Relaxed crystal structures

CaHf(BO3)2 (R-3), relaxed in LDA:
{"group": "R-3", "cell": {"a": 4.879, "c": 15.676}, "sites": [["Ca", "3a", 0, 0, 0], ["Hf", "3b", 0, 0, 0.5], ["B", "6c", 0, 0, 0.2441], ["O", "18f", 0.0375, 0.4039, 0.911]]}

K3Ca2TaO6 (C2/m), relaxed in r2SCAN:
{"group": "C2/m", "cell": {"a": 5.83, "b": 10.084, "c": 6.398, "beta": 107.72}, "sites": [["K", "2a", 0, 0, 0], ["K", "4g", 0, 0.3303, 0], ["Ca", "4h", 0, 0.1665, 0.5], ["Ta", "2d", 0, 0.5, 0.5], ["O", "4i", 0.2728, 0, 0.6847], ["O", "8j", 0.2063, 0.3552, 0.6841]]}
